Relaxed structures: R-3m NaN3(11-20) on Cmcm CsCuO(110)

3 cells of NaN3(11-20) on 3 of CsCuO(110), with [1-100] along [1-10]; the film is strained by −3.3% and −3.7% in the plane and +1.8% along its normal. The learned potential PET-MAD placed the film on the substrate, for up to three pairs of terminations. DFT then relaxed up to 6 Å on each side of the interface, with the rest of the substrate held and the rest of the film rigid, and the same atoms of each slab alone.

The interface (30 Cs, 30 Cu, 99 N, 33 Na and 30 O atoms), relaxed in r2SCAN+rVV10:
222
Lattice="0 5.9262 0 -14.7482 0 0 0 0 60.48" pbc="T T F"
Cs -13.517 3.441 7.864
Cs -8.601 3.441 7.864
Cs -3.685 3.441 7.864
O -11.072 5.013 8.864
O -6.156 5.013 8.864
O -1.24 5.013 8.864
Cu -12.296 0.285 9.464
Cu -9.843 0.279 9.464
Cu -7.38 0.285 9.464
Cu -4.927 0.279 9.464
Cu -2.464 0.285 9.464
Cu -0.011 0.279 9.464
O -13.53 1.478 10.078
O -8.614 1.478 10.078
O -3.698 1.478 10.078
Cs -11.065 3.069 11.145
Cs -6.149 3.069 11.145
Cs -1.233 3.069 11.145
Cs -13.519 0.386 13
Cs -8.603 0.386 13
Cs -3.687 0.386 13
O -11.061 2.047 13.977
O -6.145 2.047 13.977
O -1.229 2.047 13.977
Cu -12.29 3.206 14.658
Cu -9.832 3.206 14.658
Cu -7.374 3.206 14.658
Cu -4.916 3.206 14.658
Cu -2.458 3.206 14.658
Cu 0 3.206 14.658
O -13.519 4.365 15.339
O -8.603 4.365 15.339
O -3.687 4.365 15.339
Cs -11.061 0.099 16.315
Cs -6.145 0.099 16.315
Cs -1.229 0.099 16.315
Cs -13.519 3.268 18.178
Cs -8.603 3.268 18.178
Cs -3.687 3.268 18.178
O -11.061 4.929 19.155
O -6.145 4.929 19.155
O -1.229 4.929 19.155
Cu -12.29 0.162 19.836
Cu -9.832 0.162 19.836
Cu -7.374 0.162 19.836
Cu -4.916 0.162 19.836
Cu -2.458 0.162 19.836
Cu 0 0.162 19.836
O -13.519 1.321 20.517
O -8.603 1.321 20.517
O -3.687 1.321 20.517
Cs -11.061 2.981 21.494
Cs -6.145 2.981 21.494
Cs -1.229 2.981 21.494
Cs -13.519 0.225 23.357
Cs -8.603 0.225 23.357
Cs -3.687 0.225 23.357
O -11.061 1.885 24.333
O -6.145 1.885 24.333
O -1.229 1.885 24.333
Cu -12.29 3.044 25.014
Cu -9.832 3.044 25.014
Cu -7.374 3.044 25.014
Cu -4.916 3.044 25.014
Cu -2.458 3.044 25.014
Cu 0 3.044 25.014
O -13.519 4.203 25.695
O -8.603 4.203 25.695
O -3.687 4.203 25.695
Cs -11.061 5.864 26.672
Cs -6.145 5.864 26.672
Cs -1.229 5.864 26.672
Cs -8.64 3.171 28.452
Cs -13.61 3.283 28.543
Cs -3.642 3.18 28.675
O -11.16 4.843 29.502
O -6.091 4.802 29.568
O -1.282 4.96 29.626
Cu -9.874 0.041 30.106
Cu -7.388 0.008 30.143
Cu -12.34 0.147 30.162
Cu -0.038 0.225 30.224
Cu -2.502 0.111 30.422
Cu -4.937 5.923 30.426
O -8.628 1.195 30.704
O -13.512 1.378 30.8
O -3.768 1.136 31.24
Cs -10.972 2.899 31.621
Cs -6.397 2.818 31.698
Cs -1.077 3.092 31.948
Na -3.306 0.949 33.443
N -3.925 3.358 33.988
N -1.33 5.77 34.128
N -8.886 1.884 34.23
N -0.253 5.317 34.198
N -4.997 3.693 34.324
N -13.925 4.844 34.257
Na -7.635 5.77 34.305
N -9.994 1.513 34.375
N -11.107 1.155 34.473
Na -12.657 2.961 34.553
N -6.089 4.021 34.622
N -4.106 0.475 35.763
Na -2.721 4.505 35.895
N -5.243 0.642 35.99
N -1.502 2.552 36.044
N -9.035 4.814 35.979
Na -12.621 0.106 36.052
N -0.373 2.283 36.114
Na -7.638 2.803 36.096
N -11.238 4.035 36.129
N -10.136 4.424 36.054
N -6.383 0.811 36.205
N -13.978 2.007 36.185
N -9.066 1.714 37.748
N -4.135 3.49 37.696
N -10.212 1.474 37.815
Na -2.88 1.494 37.774
N -11.356 1.233 37.88
Na -12.664 3.244 37.941
N -5.291 3.574 37.874
N -13.986 5.172 37.899
N -0.398 5.33 37.878
N -1.558 5.488 37.862
Na -7.784 5.595 37.906
N -6.445 3.656 38.054
N -4.205 0.347 39.699
Na -12.735 0.486 39.698
N -5.359 0.487 39.699
N -6.513 0.625 39.7
N -14.037 2.322 39.699
Na -7.819 2.462 39.698
N -0.443 2.462 39.699
N -1.597 2.601 39.7
N -9.121 4.298 39.699
N -10.275 4.437 39.699
Na -2.902 4.437 39.698
N -11.429 4.576 39.7
N -9.121 1.335 41.507
N -10.275 1.474 41.508
Na -2.902 1.474 41.506
N -11.429 1.613 41.509
N -4.205 3.31 41.507
Na -12.735 3.449 41.506
N -5.359 3.45 41.508
N -6.513 3.589 41.509
N -14.037 5.286 41.507
Na -7.819 5.425 41.506
N -0.443 5.425 41.508
N -1.597 5.564 41.509
N -4.205 0.347 43.316
Na -12.735 0.486 43.315
N -5.359 0.487 43.316
N -6.513 0.625 43.317
N -14.037 2.322 43.316
Na -7.819 2.462 43.315
N -0.443 2.462 43.316
N -1.597 2.601 43.317
N -9.121 4.298 43.316
N -10.275 4.437 43.316
Na -2.902 4.437 43.315
N -11.429 4.576 43.317
N -9.121 1.335 45.124
N -10.275 1.474 45.125
Na -2.902 1.474 45.123
N -11.429 1.613 45.126
N -4.205 3.31 45.124
Na -12.735 3.449 45.123
N -5.359 3.45 45.125
N -6.513 3.589 45.126
N -14.037 5.286 45.124
Na -7.819 5.425 45.123
N -0.443 5.425 45.125
N -1.597 5.564 45.126
N -4.205 0.347 46.933
Na -12.735 0.486 46.932
N -5.359 0.487 46.933
N -6.513 0.625 46.934
N -14.037 2.322 46.933
Na -7.819 2.462 46.932
N -0.443 2.462 46.933
N -1.597 2.601 46.934
N -9.121 4.298 46.933
N -10.275 4.437 46.933
Na -2.902 4.437 46.932
N -11.429 4.576 46.934
Na -2.901 1.477 48.724
Na -12.733 3.452 48.724
Na -7.817 5.427 48.724
N -11.446 1.466 48.801
N -10.276 1.475 48.806
N -9.105 1.486 48.807
N -6.53 3.441 48.801
N -5.36 3.451 48.806
N -4.189 3.462 48.807
N -14.021 5.437 48.807
N -1.614 5.416 48.801
N -0.444 5.426 48.806
N -6.526 0.485 50.563
N -5.356 0.49 50.567
N -4.187 0.497 50.564
N -14.019 2.472 50.564
N -1.61 2.461 50.563
N -0.44 2.466 50.567
N -11.442 4.436 50.563
N -10.272 4.441 50.567
N -9.103 4.448 50.564
Na -12.738 0.486 50.715
Na -7.822 2.462 50.715
Na -2.906 4.437 50.715
Na -2.895 1.476 52.321
Na -12.727 3.451 52.321
Na -7.811 5.426 52.321
N -9.111 1.361 52.538
N -10.277 1.468 52.535
N -11.444 1.573 52.535
N -4.195 3.336 52.538
N -5.361 3.443 52.535
N -6.528 3.549 52.535
N -14.027 5.312 52.538
N -0.445 5.418 52.535
N -1.612 5.524 52.535

The strained slab of R-3m NaN3(11-20) alone (99 N and 33 Na atoms), relaxed in r2SCAN+rVV10:
132
Lattice="0 5.9262 0 -14.7482 0 0 0 0 32" pbc="T T F"
N -9.006 1.731 6.83
N -4.08 3.321 6.802
N -13.929 4.923 6.831
N -11.283 1.155 6.855
N -10.144 1.443 6.852
N -5.214 3.606 6.871
N -6.348 3.895 6.938
N -0.306 5.245 6.866
N -1.432 5.57 6.901
Na -2.772 1.472 7.011
Na -12.609 3.075 6.982
Na -7.7 5.729 7.014
Na -12.619 0.159 8.622
Na -7.73 2.735 8.644
Na -2.796 4.436 8.643
N -4.111 0.456 8.722
N -13.922 2.134 8.748
N -11.291 4.036 8.722
N -10.18 4.408 8.714
N -9.07 4.779 8.705
N -5.272 0.605 8.773
N -6.431 0.754 8.823
N -0.331 2.312 8.768
N -1.488 2.491 8.788
N -11.353 1.222 10.489
N -10.204 1.455 10.478
N -9.055 1.687 10.465
N -4.129 3.428 10.5
N -5.297 3.518 10.544
N -13.941 5.221 10.524
N -0.359 5.329 10.543
Na -2.83 1.465 10.591
Na -12.628 3.267 10.585
N -6.464 3.608 10.59
N -1.525 5.438 10.565
Na -7.782 5.562 10.596
N -4.146 0.331 12.39
Na -12.675 0.47 12.389
N -5.299 0.47 12.39
N -6.453 0.609 12.391
N -13.978 2.306 12.39
Na -7.759 2.445 12.389
N -0.383 2.446 12.39
N -1.537 2.585 12.391
N -9.062 4.282 12.39
N -10.216 4.421 12.39
Na -2.843 4.421 12.389
N -11.369 4.56 12.391
N -9.062 1.319 14.198
N -10.216 1.458 14.199
Na -2.843 1.458 14.197
N -11.369 1.597 14.2
N -4.146 3.294 14.198
Na -12.675 3.433 14.197
N -5.299 3.433 14.199
N -6.453 3.572 14.2
N -13.978 5.269 14.198
Na -7.759 5.408 14.197
N -0.383 5.409 14.199
N -1.537 5.548 14.2
N -4.146 0.331 16.006
Na -12.675 0.47 16.006
N -5.299 0.47 16.007
N -6.453 0.609 16.008
N -13.978 2.306 16.006
Na -7.759 2.445 16.006
N -0.383 2.446 16.007
N -1.537 2.585 16.008
N -9.062 4.282 16.006
N -10.216 4.421 16.007
Na -2.843 4.421 16.006
N -11.369 4.56 16.008
N -9.062 1.319 17.815
N -10.216 1.458 17.816
Na -2.843 1.458 17.814
N -11.369 1.597 17.817
N -4.146 3.294 17.815
Na -12.675 3.433 17.814
N -5.299 3.433 17.816
N -6.453 3.572 17.817
N -13.978 5.269 17.815
Na -7.759 5.408 17.814
N -0.383 5.409 17.816
N -1.537 5.548 17.817
N -4.146 0.331 19.623
Na -12.675 0.47 19.622
N -5.299 0.47 19.624
N -6.453 0.609 19.625
N -13.978 2.306 19.623
Na -7.759 2.445 19.622
N -0.383 2.446 19.624
N -1.537 2.585 19.625
N -9.062 4.282 19.623
N -10.216 4.421 19.624
Na -2.843 4.421 19.622
N -11.369 4.56 19.625
Na -2.842 1.46 21.415
Na -12.674 3.436 21.415
Na -7.758 5.411 21.415
N -11.387 1.449 21.492
N -10.216 1.459 21.497
N -9.046 1.47 21.498
N -6.471 3.425 21.492
N -5.3 3.434 21.497
N -4.13 3.445 21.498
N -13.962 5.421 21.498
N -1.555 5.4 21.492
N -0.384 5.41 21.497
N -6.466 0.469 23.254
N -5.297 0.474 23.258
N -4.127 0.481 23.255
N -1.55 2.444 23.254
N -0.381 2.449 23.258
N -13.96 2.456 23.255
N -11.382 4.42 23.254
N -10.213 4.425 23.258
N -9.043 4.431 23.255
Na -12.678 0.47 23.406
Na -7.762 2.445 23.406
Na -2.846 4.421 23.406
Na -2.835 1.459 25.012
Na -12.667 3.435 25.012
Na -7.751 5.41 25.012
N -9.052 1.345 25.229
N -10.218 1.451 25.226
N -11.384 1.557 25.226
N -4.136 3.32 25.229
N -5.302 3.427 25.226
N -6.468 3.533 25.226
N -13.968 5.295 25.229
N -0.386 5.402 25.226
N -1.552 5.508 25.226
